Relaxed structures from a DFT study of a free-standing (110) film of 6 cation layers cut from tetragonal (P42/nmc) Hf0.5Zr0.5O2; indexed on a 3.6 × 3.6 × 5.2 Å cell, Hf and Zr in alternate planes, with 1 HF taken up on each face per 26 Å² cell

They can include metastable forms, forms that only their symmetry keeps from distorting, and reference structures, such as a clean host or a free molecule. Many lattices were held, and may come from another functional. Learned potentials proposed many of the starting structures, and made any amorphous part.

A film (2 F, 2 H, 6 Hf, 24 O and 6 Zr atoms), relaxed in r2SCAN+rVV10:
40
Lattice="5.0625 0 0 0 5.1806 0 0 0 29.5" pbc="T T F"
H 2.971 2.902 7.003
F 1.041 4.068 7.157
O 1.57 1.489 7.3
O 3.615 3.481 7.449
Zr 2.475 0.064 8.257
Hf 0.285 2.609 8.441
O 4.187 0.875 9.051
O 1.513 3.986 9.605
O 1.5 1.38 9.831
O 4.17 3.455 9.997
Zr 0.069 5.139 10.88
Hf 2.579 2.667 11.023
O 3.898 1.476 12.036
O 1.245 3.699 12.172
O 1.297 1.098 12.293
O 3.804 4.127 12.304
Hf 5.06 2.575 13.439
Zr 2.518 0.001 13.509
O 3.795 1.065 14.743
O 1.262 1.587 14.749
O 3.796 3.573 14.749
O 1.263 4.117 14.745
Zr 0.008 0.002 15.984
Hf 2.528 2.575 16.054
O 1.232 1.093 17.204
O 3.785 4.13 17.193
O 1.279 3.696 17.318
O 3.695 1.476 17.449
Hf 5.01 2.665 18.469
Zr 2.457 5.135 18.614
O 3.415 3.444 19.494
O 1.022 1.378 19.665
O 1.012 3.984 19.886
O 3.399 0.865 20.44
Hf 2.239 2.602 21.051
Zr 0.05 0.058 21.236
O 3.972 3.473 22.041
O 0.961 1.476 22.196
F 1.481 4.056 22.336
H 4.613 2.898 22.497

A film (2 F, 2 H, 6 Hf, 24 O and 6 Zr atoms), relaxed in r2SCAN+rVV10:
40
Lattice="5.0625 0 0 0 5.1806 0 0 0 30" pbc="T T F"
H 1.774 1.501 6.998
F 1.357 3.644 7.57
O 3.912 3.469 7.838
O 1.556 1.132 7.862
Zr 2.787 4.734 8.759
Hf 0.239 2.531 8.952
O 4.12 0.895 9.609
O 1.406 3.939 10.071
O 1.389 1.393 10.413
O 3.974 3.559 10.375
Zr 0.057 0.014 11.371
Hf 2.505 2.637 11.531
O 3.892 1.493 12.504
O 1.202 3.714 12.649
O 3.778 4.116 12.802
O 1.275 1.118 12.85
Hf 5.03 2.596 13.95
Zr 2.508 5.166 14.01
O 3.764 1.08 15.223
O 1.214 4.13 15.222
O 1.209 1.605 15.296
O 3.755 3.59 15.265
Zr 5.043 0.024 16.487
Hf 2.496 2.581 16.564
O 1.206 1.091 17.734
O 3.758 4.153 17.712
O 1.245 3.702 17.807
O 3.675 1.49 17.929
Hf 4.978 2.673 18.968
Zr 2.424 5.136 19.125
O 3.37 3.425 19.993
O 0.975 1.39 20.183
O 0.974 3.997 20.384
O 3.352 0.855 20.945
Hf 2.196 2.605 21.556
Zr 0.013 0.067 21.744
O 3.933 3.477 22.543
O 0.921 1.481 22.711
F 1.441 4.061 22.836
H 4.572 2.904 23.002

A film (2 F, 2 H, 6 Hf, 24 O and 6 Zr atoms), relaxed in r2SCAN+rVV10:
40
Lattice="5.0625 0 0 0 5.1806 0 0 0 29.8" pbc="T T F"
H 2.846 4.142 6.991
F 3.858 2.245 7.102
O 1.279 2.712 7.316
O 3.405 4.751 7.503
Zr 2.308 1.345 8.225
Hf 4.882 3.48 8.482
O 0.919 5.169 8.92
O 3.723 2 9.607
O 1.191 2.412 9.838
O 3.859 4.471 10.191
Zr 0.119 0.766 10.783
Hf 2.723 3.128 11.217
O 1.216 4.441 11.875
O 1.331 1.798 12.224
O 3.905 1.724 12.26
O 3.607 4.185 12.821
Zr 2.375 0.492 13.5
Hf 0.189 3.094 13.478
O 0.794 4.825 14.449
O 1.83 2.31 14.562
O 4.361 2.864 15.248
O 3.325 0.348 15.363
Hf 2.721 2.079 16.332
Zr 4.907 4.681 16.311
O 1.074 0.99 16.989
O 3.862 3.376 17.586
O 1.374 3.451 17.55
O 3.747 0.733 17.936
Hf 0.192 2.046 18.594
Zr 2.651 4.407 19.028
O 1.33 0.704 19.619
O 3.723 2.762 19.973
O 1.192 3.174 20.204
O 3.451 0.004 20.893
Hf 2.352 1.694 21.328
Zr 4.841 3.83 21.586
O 0.873 0.426 22.307
O 3.815 2.458 22.494
F 1.332 2.933 22.708
H 0.306 1.038 22.809

A film (2 F, 2 H, 6 Hf, 24 O and 6 Zr atoms), relaxed in r2SCAN+rVV10:
40
Lattice="5.0625 0 0 0 5.1806 0 0 0 29.3" pbc="T T F"
H 2.912 2.84 6.978
F 0.984 4.075 7.049
O 1.553 1.508 7.172
O 3.575 3.448 7.362
Zr 2.431 0.052 8.125
Hf 0.242 2.582 8.318
O 4.178 0.839 8.832
O 1.5 3.912 9.486
O 1.468 1.31 9.691
O 4.137 3.438 9.966
Zr 0.066 5.145 10.701
Hf 2.496 2.688 10.979
O 3.778 1.247 11.759
O 1.21 1.168 12.081
O 1.16 3.824 12.105
O 3.663 3.791 12.437
Zr 2.496 0.112 13.312
Hf 5.024 2.426 13.285
O 4.306 0.699 14.262
O 1.855 1.975 14.263
O 4.388 3.225 15.039
O 1.774 4.501 15.034
Hf 2.493 2.776 16.015
Zr 5.029 5.091 15.985
O 1.139 1.404 16.868
O 3.695 1.382 17.192
O 3.741 4.038 17.216
O 1.248 3.953 17.536
Hf 5.027 2.517 18.32
Zr 2.594 0.061 18.594
O 1.604 1.767 19.334
O 3.999 3.894 19.605
O 4.03 1.292 19.811
O 1.646 4.366 20.464
Hf 2.773 2.624 20.98
Zr 4.962 5.154 21.171
O 1.044 1.756 21.937
O 4.084 3.698 22.125
F 3.517 1.132 22.249
H 0.381 2.364 22.322
